Relaxed structures: amorphous SiO2/HfO2 with an oxide layer of 75% Ac and 25% Zr

Each slab has the added oxide between SiO2 below and HfO2 above. Learned potentials melted, quenched and relaxed it. DFT then relaxed only its middle, for up to 12 steps.

A slab (Ac6Hf24O109Si24Zr2), relaxed in r2SCAN:
165
Lattice="10.5 0 0 0 10.5 0 0 0 31" pbc="T T F"
O 4.485 0.013 5.366
O 4.401 7.62 5.428
O 4.502 2.638 5.912
O 2.312 8.982 6.006
Si 3.951 9.093 5.964
O 3.802 5.15 6.108
Si 5.057 1.201 6.363
O 6.688 1.162 6.528
O 2.048 3.235 6.74
Si 4.222 6.594 6.709
Si 3.596 3.694 6.756
O 0.42 6.954 7.143
Si 1.615 8.083 7.215
O 8.996 0.065 7.415
O 10.227 4.294 7.365
O 4.698 9.013 7.428
O 5.656 6.439 7.451
O 8.428 6.353 7.641
O 2.917 7.122 7.624
Si 7.608 0.792 7.844
Si 0.862 3.185 7.84
O 4.47 0.941 7.88
Si 9.959 5.845 7.882
O 0.477 1.61 8.023
O 0.916 9.347 8.016
Si 10.395 0.1 8.277
O 4.059 3.789 8.304
Si 6.963 6.134 8.343
O 6.933 4.547 8.634
Si 5.059 10.08 8.576
O 8.03 2.126 8.715
O 6.671 10.283 8.743
O 1.39 3.783 9.267
Si 7.12 3.203 9.498
O 10.361 5.906 9.461
O 5.729 2.407 9.72
O 6.924 6.99 9.724
Si 4.224 3.043 9.766
O 4.312 9.643 9.898
O 9.983 10.491 9.855
O 3.157 2.005 10.336
Si 0.909 4.978 10.277
O 7.814 3.47 10.909
O 4.427 4.258 10.857
O 2.083 5.853 10.972
Si 7.273 7.665 11.136
O 8.606 8.549 11.097
Si 9.386 10.004 11.291
Si 4.461 9.026 11.354
O 0.172 4.371 11.547
O 3.264 7.993 11.58
O 5.944 8.47 11.643
O 8.203 0.467 11.897
Si 2.779 6.604 12.217
Ac 2.087 1.41 12.332
O 7.372 6.601 12.379
O 0.077 9.977 12.378
O 4.168 10.163 12.438
Zr 7.497 2.256 12.491
Si 4.427 4.29 12.474
O 5.581 1.756 12.703
O 10.024 2.221 12.741
O 4.112 5.886 12.816
Si 10.105 3.802 12.916
O 6.044 4.259 12.941
O 3.306 3.379 13.147
O 8.601 4.395 13.164
Si 7.265 5.28 13.294
O 1.859 6.851 13.546
Si 5.068 0.515 13.578
O 6.317 10.198 14.149
O 0.453 4.212 14.209
Ac 9.402 0.29 14.526
O 7.913 2.263 14.471
O 3.821 0.68 14.58
O 7.126 5.692 14.843
Ac 6.154 7.995 14.868
O 1.087 1.472 15.121
Si 1.802 6.616 15.153
O 8.422 8.597 15.343
Hf 1.368 3.333 15.734
O 0.27 6.668 15.659
O 2.458 5.228 15.787
O 2.734 7.655 16.037
Ac 7.995 3.759 16.288
O 5.657 2.29 16.52
Ac 2.668 10.49 16.485
O 3.018 2.58 16.605
Zr 9.699 7.954 16.69
O 0.268 9.64 16.717
O 8.533 0.964 16.824
O 5.753 9.613 16.931
O 10.465 3.65 17.128
O 5.2 6.996 17.143
Si 4.4 2.849 17.398
Hf 6.764 0.813 17.473
Hf 3.451 6.096 17.469
O 4.504 4.424 17.742
O 8.029 7.276 17.755
Hf 6.278 8.187 18.308
O 7.263 2.604 18.433
O 4.256 1.846 18.699
O 1.802 5.245 18.713
O 10.173 7.937 18.849
O 1.22 2.041 18.853
Ac 10.156 0.037 19.026
O 7.484 10.005 18.962
O 8.87 4.752 19.092
Hf 0.35 3.858 19.171
O 3.332 7.254 19.233
O 2.45 10.213 19.187
Hf 8.927 6.697 19.723
O 6.859 6.83 19.869
O 5.269 9.066 19.876
Hf 2.775 1.596 20.104
Hf 7.66 3.262 20.167
Hf 2.086 6.226 20.513
Hf 3.307 8.962 20.487
O 9.591 2.628 20.611
O 0.11 5.581 20.735
O 6.736 1.629 20.97
O 1.635 3.41 20.986
O 6.362 4.399 21.046
O 3.749 5.207 21.008
Hf 6.945 10.038 20.987
Hf 5.501 6.297 21.246
O 1.487 8.093 21.193
O 8.974 9.939 21.182
O 1.282 0.744 21.48
O 4.038 2.486 21.535
O 3.776 0.018 21.625
O 9.151 7.334 21.827
O 6.54 8.31 21.95
O 3.827 7.522 22.16
Hf 0.247 2.301 22.311
Hf 3.033 3.973 22.545
Hf 5.674 2.244 22.7
Hf 10.278 9.275 22.704
Hf 10.364 5.896 22.834
O 6.472 0.248 22.922
O 6.398 5.982 22.944
O 1.927 5.618 23.067
Hf 2.831 0.527 23.302
O 10.02 3.952 23.348
O 9.979 0.784 23.445
Hf 7.693 7.57 23.383
O 2.078 2.455 23.474
O 7.5 2.659 23.64
O 4.712 4.079 23.576
O 1.545 9.582 23.606
O 0.459 7.493 23.854
Hf 2.55 7.651 23.857
O 8.635 9.249 24.001
O 4.547 1.27 24.126
O 8.756 5.992 24.09
Hf 5.586 9.835 24.539
Hf 8.269 0.908 24.56
Hf 5.354 5.792 24.599
O 3.667 9.383 24.558
O 6.152 7.863 24.71
Hf 8.393 4.035 24.774
O 3.6 6.524 25.101
O 6.739 4.793 25.573
O 6.827 0.216 25.73
O 8.991 2.379 25.679

A slab (Ac6Hf24O109Si24Zr2), relaxed in r2SCAN:
165
Lattice="10.5 0 0 0 10.5 0 0 0 30" pbc="T T F"
O 0.985 2.749 5.378
O 1.237 5.369 5.504
O 4.037 5.784 5.575
O 2.299 7.861 5.729
O 2.121 0.061 5.752
O 10.129 0.573 5.752
O 9.185 4.072 5.96
Si 1.067 1.28 6.087
O 7.373 2.01 6.139
Si 0.334 4.105 6.075
O 6.572 4.59 6.063
Si 2.515 6.272 6.052
O 6.233 7.219 6.123
O 8.583 8.67 6.057
Si 5.492 5.781 6.389
Si 7.741 3.559 6.591
Si 1.964 9.177 6.627
O 6.373 9.893 6.596
Si 9.562 9.841 6.665
Si 7.108 8.425 6.756
Si 7.122 0.737 7.155
O 0.416 9.106 7.177
O 8.574 0.166 7.682
O 1.441 1.63 7.656
O 0.587 4.054 7.675
O 2.531 6.176 7.67
O 5.068 5.57 7.95
O 2.905 9.26 7.953
O 7.752 3.458 8.247
O 3.155 3.699 8.22
O 7.347 8.009 8.315
O 6.284 1.317 8.411
Si 1.657 3.068 8.392
Si 3.575 5.255 8.504
Si 6.8 2.616 9.261
Si 2.775 8.774 9.495
O 1.323 8.064 9.705
Si 7.717 8.423 9.822
O 4.061 7.864 9.894
O 1.36 2.881 9.974
O 5.463 3.263 9.954
O 9.273 8.908 9.968
O 3.425 5.438 10.092
O 6.652 9.524 10.313
O 7.769 2.41 10.562
O 2.751 9.99 10.579
O 7.609 7.093 10.682
Si 0.051 8.226 10.709
Si 4.042 6.654 11.016
O 5.081 0.965 11.126
Si 4.928 2.548 11.337
Si 1.826 2.625 11.493
O 10.227 6.882 11.47
O 5.448 6.112 11.594
Si 6.076 10.265 11.631
O 3.403 2.971 11.67
O 7.764 4.807 11.833
Si 7.033 6.271 11.918
O 0.538 9.294 11.922
O 1.485 1.164 12.041
Si 7.599 3.224 11.957
Si 1.953 10.122 11.976
O 3.048 6.978 12.201
O 0.817 3.53 12.447
O 7.283 0.317 12.495
O 6.034 3.007 12.511
O 5.18 9.252 12.556
O 8.768 2.677 12.959
Ac 1.152 6.044 13.045
O 2.729 9.725 13.336
O 7.309 6.915 13.36
Si 10.204 3.132 13.65
Si 4.313 9.858 13.809
Ac 9.009 0.017 13.928
O 4.648 0.889 14.074
O 0.095 1.819 14.482
O 10.082 4.469 14.505
O 3.079 3.685 14.598
O 4.61 8.991 15.184
Ac 5.452 2.683 15.297
O 1.626 6.468 15.468
O 0.013 9.362 15.491
Ac 6.879 6.69 15.611
O 7.733 0.997 15.834
O 7.593 4.377 15.894
O 4.719 5.602 16.034
Zr 2.521 4.67 16.062
O 9.339 6.558 16.378
Hf 0.525 7.779 16.476
Ac 0.932 1.169 16.718
O 0.892 3.702 16.718
Zr 9.406 4.489 16.667
O 4.243 0.934 16.988
Hf 4.374 9.46 17.114
O 2.336 8.745 17.305
O 3.865 3.678 17.371
Hf 7.756 0.95 17.779
O 9.284 2.569 17.882
O 4.954 7.632 17.886
Hf 4.649 5.631 17.988
O 6.361 9.911 17.959
O 9.705 10.482 18.084
O 6.324 2.323 18.195
O 6.523 5.515 18.534
O 2.62 5.903 18.457
O 0.341 7.502 18.457
Hf 4.394 2.216 18.648
O 2.394 1.547 18.651
O 9.432 4.979 18.813
Hf 2.325 7.886 19.227
O 3.708 9.455 19.376
Hf 9.658 2.957 19.826
O 4.455 4.128 19.839
Hf 9.651 6.624 19.852
O 8.682 8.474 19.867
Ac 6.122 8.526 19.953
Hf 9.765 10.123 20.033
O 8.382 1.084 20.099
Hf 2.49 0.397 20.221
O 0.993 3.798 20.17
O 1.195 9.287 20.165
Hf 6.522 4.685 20.319
Hf 2.513 4.924 20.272
O 0.586 1.283 20.641
O 4.233 1.402 20.606
O 4.06 6.766 20.558
O 7.968 3.536 20.667
O 7.673 6.372 20.718
O 1.068 6.54 20.658
O 2.567 5.244 22.3
O 6.076 5.249 22.296
O 9.574 5.248 22.302
O 2.569 10.492 22.298
O 6.078 10.495 22.296
O 9.579 10.495 22.291
O 2.572 2.516 22.498
O 6.075 2.52 22.488
O 9.573 2.522 22.489
O 2.582 7.769 22.495
O 6.081 7.772 22.486
O 9.584 7.77 22.494
Hf 0.821 1.402 22.781
Hf 4.324 1.404 22.783
Hf 7.826 1.404 22.777
Hf 0.831 6.652 22.788
Hf 4.331 6.655 22.781
Hf 7.831 6.655 22.782
Hf 2.573 3.987 23.883
Hf 6.076 3.989 23.877
Hf 9.573 3.988 23.883
Hf 2.582 9.238 23.883
Hf 6.084 9.237 23.878
Hf 9.584 9.24 23.879
O 7.835 0.028 24.247
O 4.323 5.279 24.249
O 0.825 0.026 24.252
O 4.327 0.028 24.251
O 0.819 2.835 24.31
O 4.327 2.839 24.308
O 7.823 2.838 24.306
O 0.825 5.277 24.26
O 7.822 5.28 24.255
O 0.836 8.085 24.315
O 4.337 8.087 24.31
O 7.83 8.088 24.308

A slab (Ac6Hf24O109Si24Zr2), relaxed in r2SCAN:
165
Lattice="10.5 0 0 0 10.5 0 0 0 29" pbc="T T F"
O 5.09 1.649 5.119
O 2.459 2.173 5.135
O 3.092 10.142 5.102
O 7.808 2.2 5.384
O 2.63 7.328 5.409
Si 3.602 1.123 5.604
O 6.095 4.151 5.646
O 10.441 2.784 5.699
Si 6.279 2.517 5.836
O 2.141 4.635 5.792
O 9.418 0.23 5.862
O 0.182 6.115 5.854
Si 1.507 3.139 6.031
Si 3.26 8.761 5.952
Si 9.194 1.832 6.161
Si 1.749 6.162 6.185
O 4.846 8.746 6.175
O 8.343 5.433 6.292
O 9.32 8.074 6.419
Si 6.777 5.261 6.636
O 6.265 6.781 6.591
O 7.219 9.412 6.714
Si 9.443 6.507 6.79
Si 8.832 9.543 6.815
Si 6.088 8.315 7.082
O 3.617 1.126 7.235
O 6.202 2.205 7.435
O 2.619 8.9 7.43
O 1.699 2.822 7.626
O 8.988 1.961 7.785
O 1.749 6.509 7.792
O 6.53 4.688 8.136
Si 3.077 2.262 8.262
O 9.324 9.931 8.314
O 4.138 3.494 8.363
O 9.465 6.393 8.422
Si 5.746 3.326 8.513
Si 2.61 7.685 8.504
O 5.972 8.357 8.714
O 3.969 6.852 8.818
Si 9.294 0.916 8.973
O 0.194 1.066 9.789
O 2.967 1.767 9.791
Si 5.226 7.309 9.77
O 2.147 8.283 9.919
O 8.115 1.294 10.011
O 5.921 2.717 9.991
Si 9.608 6.487 10.013
O 5.755 5.855 10.436
O 10.165 7.947 10.393
O 10.453 5.267 10.522
Si 7.257 2.403 10.813
O 8.149 6.525 10.757
O 7.845 3.928 11.012
O 4.987 8.15 11.138
Si 1.059 8.254 11.137
Si 2.936 2.57 11.214
O 2.442 4.102 11.248
Si 0.538 0.774 11.346
Si 7.131 5.42 11.278
O 0.814 9.766 11.725
O 1.676 1.757 11.963
O 9.752 1.378 12.159
O 4.176 2.525 12.223
O 7.114 1.71 12.271
O 1.407 7.271 12.336
Ac 0.145 4.122 12.441
O 3.542 10.01 12.427
Si 4.454 8.75 12.564
O 6.749 5.405 12.849
Ac 3.985 5.15 12.875
Si 8.408 0.998 12.976
O 8.216 9.886 13.064
O 3.942 7.533 13.517
O 5.709 9.341 13.586
O 9.515 5.669 13.948
Ac 3.767 1.123 14.187
O 1.685 4.896 14.161
Si 7.23 9.236 14.164
O 8.624 1.627 14.401
Ac 1.058 7.403 14.734
O 7.54 7.748 14.689
O 3.922 3.651 14.839
Hf 7.776 5.627 14.772
O 2.267 9.758 15.314
O 1.613 2.117 15.365
O 5.706 5.731 15.369
O 7.259 9.996 15.629
O 7.542 3.795 15.746
O 9.996 9.113 15.739
O 5.627 1.911 15.828
Zr 2.204 4.035 15.876
Ac 4.723 7.934 15.912
Zr 0.729 0.357 16.056
O 2.88 6.232 16.09
Hf 7.634 1.656 16.159
Hf 5.418 3.922 16.212
O 8.567 6.382 16.677
Hf 8.385 8.464 16.813
O 9.468 1.214 16.882
O 3.817 4.201 17.515
O 1.232 4.568 17.667
O 6.617 7.829 17.728
O 1.224 7.492 17.797
O 1.313 0.637 17.892
O 7.11 0.914 18.041
O 6.33 4.217 18.045
O 3.994 7.74 18.142
Hf 2.746 6.137 18.175
Hf 8.02 5.338 18.391
O 9.281 8.964 18.545
O 9.092 3.648 18.753
O 4.077 10.312 18.752
Ac 9.35 1.031 19.241
Hf 2.491 0.74 19.417
Hf 5.679 0.758 19.439
Hf 0.332 4.347 19.442
O 9.567 6.118 19.38
Hf 5.521 7.617 19.434
Hf 0.243 7.844 19.404
Hf 5.01 3.97 19.545
O 4.011 2.224 19.558
O 4.221 5.814 19.644
O 1.198 2.499 19.947
O 6.802 6.041 19.917
O 1.514 6.021 19.967
O 6.436 9.449 20.037
O 1.398 9.538 20.03
O 6.563 2.54 20.089
O 5.358 0.749 21.638
O 0.108 0.754 21.626
O 0.103 4.249 21.627
O 5.353 4.244 21.64
O 5.355 7.74 21.64
O 0.105 7.751 21.628
O 2.637 0.748 21.822
O 7.886 0.747 21.832
O 7.88 4.244 21.84
O 2.633 4.253 21.824
O 7.883 7.746 21.835
O 2.635 7.751 21.824
Hf 1.52 2.5 22.105
Hf 6.769 2.494 22.127
Hf 1.519 6.001 22.108
Hf 6.769 5.995 22.126
Hf 1.52 9.501 22.108
Hf 6.772 9.496 22.122
Hf 4.103 0.747 23.219
Hf 9.361 0.748 23.217
Hf 4.102 4.248 23.221
Hf 9.361 4.245 23.219
Hf 4.102 7.747 23.221
Hf 9.359 7.747 23.218
O 0.156 2.5 23.584
O 2.957 2.499 23.635
O 5.399 2.494 23.599
O 0.155 5.998 23.585
O 2.956 6.001 23.64
O 5.4 5.993 23.599
O 8.215 5.998 23.648
O 0.154 9.502 23.583
O 2.956 9.499 23.643
O 5.398 9.497 23.589
O 8.213 9.498 23.648
O 8.213 2.494 23.652

A slab (Ac6Hf24O109Si24Zr2), relaxed in r2SCAN:
165
Lattice="10.5 0 0 0 10.5 0 0 0 30" pbc="T T F"
O 4.387 8.602 5.362
O 2.157 7.042 5.502
O 7.006 9.18 5.527
O 1.742 9.541 5.58
O 4.971 0.527 5.772
O 9.665 8.575 5.789
Si 2.89 8.423 5.937
Si 5.517 9.542 6.078
O 5.868 2.868 6.216
O 2.182 4.626 6.241
O 10.315 5.756 6.181
O 10.125 0.453 6.309
O 7.888 6.806 6.285
O 8.047 4.34 6.386
Si 8.16 8.385 6.36
Si 0.329 9.527 6.399
O 3.144 2.26 6.524
Si 1.388 6 6.479
Si 4.702 1.822 6.683
O 0.4 2.81 6.7
Si 8.85 5.644 6.85
Si 1.938 3.24 7.004
Si 7.188 3.207 7.108
Si 9.874 1.693 7.281
O 8.286 2.009 7.263
O 3.113 8.473 7.554
O 5.635 9.435 7.692
O 0.643 9.047 7.937
O 1.496 6.551 8.01
O 8.072 8.752 7.955
O 4.987 1.571 8.275
O 8.966 5.626 8.473
Si 1.843 8.073 8.478
O 1.97 3.516 8.589
O 6.578 3.609 8.578
O 10.328 1.296 8.766
Si 6.776 9.222 8.819
O 7.575 0.045 9.424
Si 5.554 2.556 9.424
Si 9.031 0.792 9.809
O 4.434 3.813 10.045
Si 9.226 5.908 10.038
O 2.179 8.036 10.034
O 6.113 8.385 9.999
Si 2.553 3.852 10.099
O 8.461 2.169 10.376
O 2.374 5.42 10.533
O 0.035 6.727 10.527
O 5.707 1.689 10.716
O 8.011 6.741 10.732
O 9.353 4.499 10.755
O 9.683 10.35 10.927
O 5.41 6.076 11.01
Si 1.618 6.799 10.982
Si 6.525 7.258 11.11
O 2.147 2.832 11.197
Si 8.406 3.376 11.426
O 6.881 4.003 11.395
Si 5.357 4.499 11.357
Ac 5.734 10.437 12.424
O 1.776 7.375 12.471
O 6.432 7.953 12.528
Si 9.594 10.211 12.567
O 4.637 4.267 12.761
O 8.953 3.001 12.857
O 9.962 8.655 12.894
O 0.516 0.391 13.091
O 0.403 5.137 13.062
O 8.198 0.233 13.159
Zr 9.816 6.614 13.367
O 3.526 9.717 13.357
Ac 1.194 2.931 13.504
Zr 1.698 9.219 13.482
O 5.662 1.878 13.725
Si 4.807 3.2 14.124
O 8.103 5.982 14.222
Ac 5.58 6.486 14.451
O 3.325 2.925 14.579
Ac 7.879 2.286 14.914
O 5.835 4.053 15.039
O 10.257 6.968 15.288
O 1.469 9.245 15.47
O 10.389 2.19 15.634
O 3.495 6.617 15.677
O 5.938 8.996 15.665
Hf 8.626 6.008 16.23
O 8.629 9.124 16.181
O 1.193 4.39 16.377
O 9.025 4.119 16.531
O 6.704 6.297 16.632
Si 7.128 9.615 16.62
O 7.081 0.752 16.653
Hf 10.479 8.508 16.678
Si 0.002 3.342 16.75
Ac 3.661 9.001 16.756
Hf 2.587 5.615 17.143
O 1.559 7.342 17.582
O 9.492 6.941 17.765
O 4.062 4.43 17.985
O 4.165 7.06 18.144
O 6.841 9.172 18.174
O 0.047 2.924 18.314
Hf 5.743 5.746 18.315
O 0.188 9.151 18.605
O 6.971 4.209 18.842
Ac 6.94 1.71 19.14
O 3.975 1.822 19.14
O 1.518 5.327 19.195
O 3.57 9.303 19.151
Hf 0.287 7.035 19.366
O 7.073 6.682 19.591
O 8.596 0.172 20.047
Hf 3.826 3.697 19.984
Hf 0.279 3.835 20.074
Hf 3.722 7.438 20.086
Hf 7.18 8.95 20.12
O 9.607 5.542 20.153
O 4.624 5.595 20.18
O 5.802 0.054 20.352
Hf 3.716 0.329 20.374
Hf 10.437 10.021 20.367
O 1.692 0.399 20.527
Hf 7.718 4.98 20.49
O 2.02 3.106 20.746
O 8.888 3.136 20.684
O 1.784 7.782 20.681
O 9.213 8.199 20.667
O 5.512 3.016 20.809
O 5.415 8.1 20.825
O 0.215 4.173 22.369
O 3.715 4.174 22.371
O 7.217 4.17 22.37
O 0.223 9.424 22.365
O 3.722 9.419 22.366
O 7.216 9.422 22.368
O 0.216 1.648 22.563
O 3.718 1.645 22.556
O 7.214 1.645 22.561
O 0.212 6.896 22.564
O 3.716 6.894 22.567
O 7.22 6.892 22.558
Hf 1.967 2.763 22.849
Hf 1.965 8.01 22.849
Hf 8.966 8.012 22.849
Hf 5.465 2.765 22.851
Hf 8.964 2.763 22.852
Hf 5.469 8.011 22.85
Hf 0.217 0.175 23.95
Hf 3.719 0.175 23.948
Hf 7.215 0.177 23.952
Hf 0.211 5.425 23.955
Hf 3.713 5.424 23.956
Hf 7.216 5.426 23.953
O 1.964 4.129 24.325
O 5.463 4.133 24.326
O 8.964 4.133 24.325
O 1.97 9.379 24.32
O 5.47 9.382 24.323
O 8.97 9.385 24.317
O 1.97 1.321 24.373
O 5.464 1.326 24.379
O 8.964 1.325 24.378
O 1.96 6.571 24.379
O 5.469 6.574 24.377
O 8.962 6.577 24.384

A slab (Ac6Hf24O109Si24Zr2), relaxed in r2SCAN:
165
Lattice="10.5 0 0 0 10.5 0 0 0 30" pbc="T T F"
O 1.002 2.716 5.408
O 2.278 7.878 5.43
O 2.104 0.169 5.471
O 9.487 4.816 5.525
O 1.642 5.239 5.537
O 3.65 2.209 5.673
O 10.461 9.365 5.733
Si 2.14 1.703 6.023
Si 0.465 4.179 5.95
Si 1.547 9.244 6.012
O 4.192 6.049 6.115
Si 2.596 6.413 6.135
O 9.032 7.354 6.116
O 7.857 9.764 6.079
O 6.905 5.936 6.173
O 5.622 3.816 6.272
O 6.033 1.217 6.445
Si 8.516 5.862 6.386
Si 9.152 8.893 6.544
Si 4.952 2.414 6.621
Si 5.515 5.344 6.788
Si 6.982 0.121 7.147
O 0.287 3.91 7.54
O 1.738 9.137 7.615
O 2.01 1.713 7.659
O 2.138 6.531 7.69
O 8.753 5.523 7.95
O 6.092 9.52 7.977
O 8.085 0.843 8.131
O 4.447 2.524 8.171
O 9.304 9.105 8.18
O 5.449 5.414 8.424
O 3.814 0.083 8.539
Si 2.284 7.912 8.512
Si 9.769 4.477 8.641
Si 3.244 1.565 8.701
O 3.886 8.082 8.761
Si 4.805 9.402 8.948
Si 9.177 0.016 8.997
O 10.467 0.97 9.323
O 8.906 3.252 9.313
O 10.424 5.295 9.837
Si 6.063 5.37 9.923
O 1.604 7.913 10.005
O 2.434 1.571 10.138
O 6.494 3.783 10.23
O 7.24 6.391 10.168
O 5.389 9.483 10.43
O 8.602 9.993 10.436
Si 0.861 1.5 10.621
Si 7.994 3.327 10.624
O 4.857 5.735 10.959
Ac 9.264 6.841 11.19
O 8.141 1.875 11.467
O 0.721 2.883 11.472
Si 2.034 8.082 11.592
Si 8.915 0.412 11.749
O 3.076 9.349 11.734
O 0.098 0.512 11.75
O 8.422 4.308 11.868
Si 4.701 9.377 11.869
O 2.88 6.827 12.207
Si 4.49 6.479 12.325
O 0.704 8.23 12.451
O 5.196 0.193 12.629
O 5.205 7.987 12.581
Si 0.874 3.031 13.114
O 8.507 10.261 13.12
O 8.255 7.325 13.396
Hf 8.153 3.221 13.537
O 1.938 1.86 13.613
O 1.288 4.481 13.594
O 4.688 5.67 13.669
O 9.951 2.533 13.806
Si 5.626 0.725 14.08
O 6.831 1.811 14.127
Ac 0.071 9.74 14.361
Zr 7.19 8.086 14.719
O 4.352 1.449 14.753
O 7.937 4.627 14.794
Si 2.755 1.644 15.015
Ac 2.783 5.652 15.026
O 6.111 9.953 14.981
O 2.187 0.173 15.534
O 8.675 8.85 15.783
O 2.651 2.962 15.941
O 1.181 8.018 16.017
O 6.902 6.932 16.394
O 3.941 7.816 16.384
Hf 7.064 4.849 16.547
O 4.827 5.241 16.54
O 9.872 0.552 16.671
Ac 7.441 0.724 16.719
O 6.543 2.967 16.737
Hf 2.626 9.189 16.914
O 3.886 0.327 17.552
O 8.862 4.764 17.593
Ac 9.68 7.318 17.553
Ac 4.324 3.174 17.732
Hf 4.942 6.884 17.877
O 1.095 9.261 18.416
Zr 10.234 0.364 18.541
O 6.306 5.416 18.55
O 6.108 8.726 18.633
O 0.895 2.105 18.684
O 0.752 5.236 18.676
O 5.948 1.475 18.802
O 8.734 1.793 18.928
Hf 9.96 3.687 18.931
O 3.528 5.899 18.909
O 3.523 8.566 18.958
O 8.756 9.502 18.959
Hf 4.818 10.261 19.172
O 8.503 6.956 19.82
O 3.199 3.439 19.961
Hf 2.105 5.297 20.119
Hf 7.402 8.632 20.211
Hf 7.196 2.062 20.267
O 8.543 3.863 20.308
Hf 7.225 5.429 20.276
Hf 2.017 9.002 20.251
O 3.3 0.274 20.41
Hf 2.031 1.948 20.362
O 0.723 0.127 20.698
O 1.287 7.17 20.686
O 6.377 0.035 20.757
O 0.751 3.622 20.782
O 6.061 3.621 20.76
O 6.09 7.116 20.813
O 2.056 1.882 22.41
O 7.303 1.878 22.398
O 2.059 5.38 22.417
O 7.306 5.385 22.401
O 2.056 8.875 22.41
O 7.304 8.877 22.405
O 4.776 1.87 22.599
O 10.031 1.88 22.6
O 4.781 5.373 22.607
O 10.033 5.377 22.604
O 4.78 8.871 22.605
O 10.031 8.878 22.598
Hf 0.647 0.128 22.89
Hf 5.893 0.123 22.888
Hf 0.649 3.629 22.899
Hf 5.892 3.622 22.882
Hf 0.65 7.128 22.895
Hf 5.898 7.123 22.893
Hf 3.312 1.87 23.995
Hf 8.559 1.877 23.984
Hf 3.315 5.37 24
Hf 8.559 5.377 23.987
Hf 3.312 8.869 23.996
Hf 8.562 8.877 23.987
O 7.267 3.63 24.35
O 2.02 0.127 24.362
O 4.463 0.12 24.42
O 7.268 0.133 24.356
O 9.709 0.127 24.413
O 2.02 3.622 24.374
O 4.463 3.617 24.418
O 9.707 3.626 24.42
O 2.02 7.129 24.372
O 4.463 7.119 24.423
O 7.269 7.128 24.366
O 9.709 7.129 24.414
